Relaxed structures: P42/mnm TiO2(110) on Fmmm Cs2P3(001)

5 cells of TiO2(110) on 2 of Cs2P3(001), with [1-1-1] along [110]; the film is strained by +1.9% and −3.9% in the plane and −0.2% along its normal. The learned potential PET-MAD placed the film on the substrate, for up to three pairs of terminations. DFT then relaxed up to 6 Å on each side of the interface, with the rest of the substrate held and the rest of the film rigid, and the same atoms of each slab alone.

The interface (24 Cs, 120 O, 36 P and 60 Ti atoms), relaxed in r2SCAN+rVV10:
240
Lattice="6.8602 0 0 0.7854 13.698 0 0 0 57.6" pbc="T T F"
Cs 0.197 3.427 7.144
Cs 0.59 10.276 7.144
P 3.626 3.428 8.528
P 4.019 10.277 8.528
P 4.896 2.092 9.604
P 2.348 4.761 9.606
P 5.289 8.941 9.604
P 2.741 11.61 9.606
Cs 1.565 1.411 10.687
Cs 5.687 5.439 10.686
Cs 1.958 8.26 10.687
Cs 6.08 12.288 10.686
P 4.916 2.095 11.746
P 2.33 4.751 11.749
P 5.309 8.944 11.746
P 2.722 11.6 11.749
P 3.627 3.425 12.838
P 4.019 10.274 12.838
Cs 3.43 0 14.423
Cs 0.196 3.425 14.423
Cs 3.823 6.849 14.423
Cs 0.589 10.274 14.423
P 0 0 16.009
P 0.393 6.849 16.009
P 5.589 1.346 17.094
P 1.664 5.503 17.094
P 5.982 8.195 17.094
P 2.057 12.352 17.094
Cs 2.088 1.972 18.166
Cs 5.165 4.877 18.166
Cs 2.481 8.821 18.166
Cs 5.557 11.726 18.166
P 5.589 1.346 19.238
P 1.664 5.503 19.238
P 5.982 8.195 19.238
P 2.057 12.352 19.238
P 0 0 20.323
P 0.393 6.849 20.323
Cs 3.43 0 21.909
Cs 0.196 3.425 21.909
Cs 3.823 6.849 21.909
Cs 0.589 10.274 21.909
P 3.627 3.425 23.494
P 4.019 10.274 23.494
P 4.922 2.092 24.597
P 2.317 4.756 24.595
P 5.331 8.943 24.593
P 2.727 11.607 24.599
Cs 1.528 1.414 25.709
Cs 6.121 12.284 25.712
Cs 5.679 5.426 25.77
Cs 1.97 8.272 25.768
P 4.856 2.058 26.729
P 2.319 4.738 26.73
P 5.331 8.96 26.728
P 2.793 11.638 26.731
P 3.579 3.393 27.822
P 4.073 10.305 27.823
Cs 6.947 3.309 29.47
Cs 0.724 10.365 29.481
O 6.29 1.379 31.678
O 5.091 4.085 31.69
O 3.855 6.843 31.67
O 2.62 9.595 31.684
O 1.425 12.299 31.684
Ti 0.018 0.031 32.73
O 0.593 3.586 32.749
Ti 4.452 5.508 32.731
Ti 3.231 8.248 32.73
O 1.798 0.841 32.792
O 3.936 1.849 32.821
Ti 5.652 2.771 32.838
O 2.728 4.585 32.816
O 6.231 6.319 32.796
O 1.499 7.331 32.805
O 5.002 9.065 32.813
O 7.137 10.061 32.753
Ti 2.028 10.991 32.83
O 3.796 11.798 32.821
O 5.932 12.806 32.794
Ti 2.257 2.715 33.177
Ti 1.057 5.466 33.179
Ti 6.673 8.189 33.18
Ti 5.472 10.94 33.179
Ti 4.258 13.677 33.169
O 6.309 1.33 34.236
O 5.103 4.058 34.246
O 3.874 6.802 34.226
O 2.64 9.55 34.239
O 1.43 12.276 34.244
O 4.261 13.661 34.948
O 2.248 2.7 34.952
O 1.043 5.437 34.953
O 6.691 8.184 34.953
O 5.487 10.922 34.954
Ti 6.303 1.333 36.116
Ti 5.088 4.078 36.14
Ti 3.873 6.814 36.087
Ti 2.655 9.55 36.117
Ti 1.437 12.293 36.13
O 1.177 0.481 36.202
O 4.561 2.173 36.201
O 6.822 3.223 36.21
O 3.348 4.91 36.197
O 5.608 5.963 36.2
O 2.132 7.65 36.198
O 4.391 8.704 36.193
O 0.917 10.391 36.212
O 3.177 11.443 36.198
O 6.561 13.134 36.205
Ti 2.872 1.335 36.328
Ti 1.656 4.074 36.334
Ti 0.442 6.816 36.334
Ti 6.084 9.557 36.335
Ti 4.866 12.296 36.329
O 2.26 2.7 37.501
O 1.045 5.439 37.501
O 6.69 8.179 37.501
O 5.475 10.918 37.501
O 4.26 13.658 37.501
O 6.3 1.332 38.192
O 5.085 4.071 38.192
O 3.87 6.811 38.192
O 2.655 9.55 38.192
O 1.44 12.29 38.192
O 1.758 0.812 39.467
O 3.98 1.851 39.462
Ti 2.263 2.701 39.465
Ti 5.693 2.701 39.465
O 0.543 3.552 39.467
O 2.765 4.591 39.462
Ti 1.048 5.44 39.465
Ti 4.478 5.441 39.465
O 6.188 6.291 39.467
O 1.55 7.33 39.462
Ti 3.263 8.181 39.465
Ti 6.693 8.18 39.465
O 4.973 9.031 39.467
O 7.196 10.07 39.462
Ti 2.048 10.92 39.465
Ti 5.478 10.919 39.465
O 3.759 11.771 39.467
O 5.981 12.809 39.462
Ti 0.833 13.66 39.465
Ti 4.263 13.659 39.465
O 6.297 1.33 40.737
O 5.082 4.069 40.737
O 3.867 6.809 40.737
O 2.652 9.549 40.737
O 1.437 12.288 40.737
O 2.263 2.701 41.429
O 1.048 5.441 41.429
O 6.693 8.181 41.429
O 5.478 10.92 41.429
O 4.263 13.66 41.429
O 1.157 0.481 42.699
Ti 2.87 1.331 42.701
Ti 6.3 1.331 42.701
O 4.581 2.182 42.703
O 6.803 3.221 42.699
Ti 1.655 4.071 42.701
Ti 5.085 4.07 42.701
O 3.366 4.921 42.703
O 5.588 5.96 42.699
Ti 0.44 6.811 42.701
Ti 3.87 6.81 42.701
O 2.151 7.661 42.703
O 4.373 8.7 42.699
Ti 2.655 9.55 42.701
Ti 6.086 9.55 42.701
O 0.936 10.401 42.703
O 3.158 11.44 42.699
Ti 1.44 12.289 42.701
Ti 4.871 12.29 42.701
O 6.581 13.14 42.703
O 2.26 2.7 43.974
O 1.045 5.439 43.974
O 6.69 8.179 43.974
O 5.475 10.918 43.974
O 4.26 13.658 43.974
O 6.3 1.332 44.665
O 5.085 4.071 44.665
O 3.87 6.811 44.665
O 2.655 9.55 44.665
O 1.44 12.29 44.665
Ti 5.701 2.705 45.82
Ti 4.486 5.445 45.82
Ti 3.271 8.184 45.82
Ti 2.056 10.924 45.82
Ti 0.841 13.663 45.82
O 1.733 0.802 45.977
O 4.006 1.86 45.975
O 0.518 3.542 45.977
O 2.791 4.599 45.975
O 6.163 6.281 45.977
O 1.576 7.339 45.975
O 4.949 9.021 45.977
O 7.221 10.078 45.975
O 3.733 11.761 45.977
O 6.006 12.818 45.975
Ti 2.271 2.702 46.098
Ti 1.056 5.441 46.098
Ti 6.701 8.181 46.098
Ti 5.486 10.92 46.098
Ti 4.271 13.66 46.098
O 6.296 1.331 47.192
O 5.081 4.07 47.192
O 3.866 6.81 47.192
O 2.651 9.55 47.192
O 1.436 12.289 47.192
O 2.261 2.699 47.933
O 1.046 5.439 47.933
O 6.691 8.178 47.933
O 5.476 10.918 47.933
O 4.261 13.657 47.933
Ti 6.299 1.329 48.968
Ti 5.084 4.069 48.968
Ti 3.869 6.809 48.968
Ti 2.654 9.548 48.968
Ti 1.439 12.288 48.968
O 1.117 0.461 49.314
O 4.619 2.198 49.312
O 6.762 3.201 49.314
O 3.404 4.938 49.312
O 5.547 5.941 49.314
O 2.189 7.678 49.312
O 4.332 8.68 49.314
O 0.974 10.417 49.312
O 3.117 11.42 49.314
O 6.62 13.157 49.312
Ti 2.867 1.334 49.444
Ti 1.652 4.074 49.444
Ti 0.437 6.813 49.444
Ti 6.083 9.553 49.444
Ti 4.867 12.292 49.444
O 2.26 2.702 50.488
O 1.045 5.442 50.488
O 6.691 8.181 50.488
O 5.476 10.921 50.488
O 4.261 13.66 50.488

The strained slab of P42/mnm TiO2(110) alone (120 O and 60 Ti atoms), relaxed in r2SCAN+rVV10:
180
Lattice="6.8602 0 0 0.7854 13.698 0 0 0 32" pbc="T T F"
O 6.303 1.32 6.601
O 5.088 4.059 6.601
O 3.873 6.799 6.601
O 2.658 9.538 6.601
O 1.443 12.278 6.601
Ti 5.697 2.689 7.645
Ti 4.482 5.428 7.645
Ti 3.267 8.168 7.645
Ti 2.052 10.908 7.645
Ti 0.837 13.647 7.645
O 1.805 0.819 7.759
O 3.942 1.822 7.76
O 0.59 3.559 7.759
O 2.727 4.561 7.76
O 6.235 6.298 7.759
O 1.512 7.301 7.76
O 5.02 9.038 7.759
O 7.157 10.04 7.76
O 3.805 11.778 7.759
O 5.942 12.78 7.76
Ti 2.266 2.69 8.099
Ti 1.051 5.43 8.099
Ti 6.696 8.169 8.099
Ti 5.481 10.909 8.099
Ti 4.266 13.648 8.099
O 6.304 1.322 9.16
O 5.089 4.062 9.16
O 3.874 6.801 9.16
O 2.659 9.541 9.16
O 1.444 12.28 9.16
O 2.265 2.691 9.881
O 1.05 5.43 9.881
O 6.696 8.17 9.881
O 5.481 10.909 9.881
O 4.266 13.649 9.881
Ti 6.304 1.322 10.996
Ti 5.089 4.061 10.996
Ti 3.874 6.801 10.996
Ti 2.659 9.541 10.996
Ti 1.444 12.28 10.996
O 1.185 0.481 11.121
O 4.561 2.162 11.122
O 6.83 3.22 11.121
O 3.346 4.902 11.122
O 5.615 5.96 11.121
O 2.131 7.641 11.122
O 4.4 8.7 11.121
O 0.916 10.381 11.122
O 3.186 11.439 11.121
O 6.561 13.121 11.122
Ti 2.873 1.323 11.255
Ti 1.658 4.063 11.255
Ti 0.443 6.803 11.255
Ti 6.088 9.542 11.255
Ti 4.873 12.282 11.255
O 2.265 2.691 12.418
O 1.05 5.431 12.418
O 6.695 8.171 12.418
O 5.48 10.91 12.418
O 4.265 13.65 12.418
O 6.305 1.323 13.109
O 5.09 4.063 13.109
O 3.875 6.803 13.109
O 2.66 9.542 13.109
O 1.446 12.282 13.109
O 1.763 0.804 14.383
O 3.985 1.843 14.379
Ti 2.267 2.692 14.381
Ti 5.698 2.693 14.382
O 0.548 3.543 14.383
O 2.77 4.582 14.379
Ti 1.053 5.432 14.381
Ti 4.483 5.433 14.382
O 6.193 6.283 14.383
O 1.555 7.322 14.379
Ti 3.268 8.172 14.382
Ti 6.698 8.172 14.381
O 4.979 9.023 14.383
O 7.201 10.062 14.379
Ti 2.053 10.912 14.382
Ti 5.483 10.911 14.381
O 3.764 11.762 14.383
O 5.986 12.801 14.379
Ti 0.838 13.651 14.382
Ti 4.268 13.651 14.381
O 6.302 1.322 15.654
O 5.087 4.061 15.654
O 3.872 6.801 15.654
O 2.657 9.54 15.654
O 1.442 12.28 15.654
O 2.268 2.693 16.345
O 1.053 5.433 16.345
O 6.698 8.172 16.345
O 5.483 10.912 16.345
O 4.268 13.652 16.345
O 1.163 0.473 17.615
Ti 2.875 1.323 17.618
Ti 6.305 1.323 17.618
O 4.586 2.174 17.62
O 6.808 3.213 17.615
Ti 1.66 4.063 17.618
Ti 5.09 4.062 17.618
O 3.371 4.913 17.62
O 5.593 5.952 17.615
Ti 0.445 6.802 17.618
Ti 3.875 6.802 17.618
O 2.156 7.653 17.62
O 4.378 8.692 17.615
Ti 2.66 9.541 17.618
Ti 6.091 9.542 17.618
O 0.941 10.392 17.62
O 3.163 11.431 17.615
Ti 1.445 12.281 17.618
Ti 4.876 12.282 17.618
O 6.586 13.132 17.62
O 2.265 2.691 18.89
O 1.05 5.431 18.89
O 6.695 8.171 18.89
O 5.48 10.91 18.89
O 4.265 13.65 18.89
O 6.305 1.323 19.581
O 5.09 4.063 19.581
O 3.875 6.803 19.581
O 2.66 9.542 19.581
O 1.446 12.282 19.581
Ti 5.706 2.697 20.736
Ti 4.491 5.436 20.736
Ti 3.276 8.176 20.736
Ti 2.061 10.916 20.736
Ti 0.846 13.655 20.736
O 1.738 0.794 20.894
O 4.011 1.851 20.891
O 0.523 3.534 20.894
O 2.796 4.591 20.891
O 6.169 6.273 20.894
O 1.581 7.33 20.891
O 4.954 9.013 20.894
O 7.226 10.07 20.891
O 3.739 11.752 20.894
O 6.011 12.81 20.891
Ti 2.276 2.693 21.014
Ti 1.061 5.433 21.014
Ti 6.706 8.172 21.014
Ti 5.491 10.912 21.014
Ti 4.276 13.652 21.014
O 6.301 1.322 22.109
O 5.086 4.062 22.109
O 3.871 6.802 22.109
O 2.656 9.541 22.109
O 1.441 12.281 22.109
O 2.266 2.691 22.849
O 1.051 5.43 22.849
O 6.697 8.17 22.849
O 5.481 10.91 22.849
O 4.266 13.649 22.849
Ti 6.304 1.321 23.884
Ti 5.089 4.061 23.884
Ti 3.874 6.8 23.884
Ti 2.659 9.54 23.884
Ti 1.444 12.28 23.884
O 1.121 0.453 24.23
O 4.624 2.19 24.229
O 6.767 3.193 24.23
O 3.409 4.93 24.229
O 5.552 5.932 24.23
O 2.194 7.669 24.229
O 4.337 8.672 24.23
O 0.979 10.409 24.229
O 3.122 11.411 24.23
O 6.625 13.148 24.229
Ti 2.872 1.326 24.36
Ti 1.657 4.065 24.36
Ti 0.442 6.805 24.36
Ti 6.088 9.545 24.36
Ti 4.873 12.284 24.36
O 2.265 2.694 25.404
O 1.05 5.433 25.404
O 6.696 8.173 25.404
O 5.481 10.912 25.404
O 4.266 13.652 25.404
